Relaxed crystal structures

SrSnAs (P4/nmm), relaxed in r2SCAN:
{"group": "P4/nmm", "origin": 2, "cell": {"a": 4.453, "c": 9.16}, "sites": [["Sr", "2c", 0.25, 0.25, 0.8297], ["Sn", "2c", 0.25, 0.25, 0.4514], ["As", "2c", 0.25, 0.25, 0.1726]]}

CaSnAs (P4/nmm), relaxed in r2SCAN:
{"group": "P4/nmm", "origin": 2, "cell": {"a": 4.254, "c": 8.998}, "sites": [["Ca", "2c", 0.25, 0.25, 0.8384], ["Sn", "2c", 0.25, 0.25, 0.4542], ["As", "2c", 0.25, 0.25, 0.1696]]}

YbSnAs (P4/nmm), relaxed in r2SCAN:
{"group": "P4/nmm", "origin": 2, "cell": {"a": 4.21, "c": 8.756}, "sites": [["Yb", "2c", 0.25, 0.25, 0.8337], ["Sn", "2c", 0.25, 0.25, 0.4612], ["As", "2c", 0.25, 0.25, 0.164]]}

YSnSi (Cmcm), relaxed in r2SCAN:
{"group": "Cmcm", "cell": {"a": 4.227, "b": 16.785, "c": 3.943}, "sites": [["Y", "4c", 0, 0.095, 0.25], ["Si", "4c", 0, 0.4571, 0.25], ["Sn", "4c", 0, 0.7415, 0.25]]}

AcSnGe (Cmcm), relaxed in r2SCAN:
{"group": "Cmcm", "cell": {"a": 4.475, "b": 19.409, "c": 4.146}, "sites": [["Ac", "4c", 0, 0.1007, 0.25], ["Ge", "4c", 0, 0.4609, 0.25], ["Sn", "4c", 0, 0.74, 0.25]]}
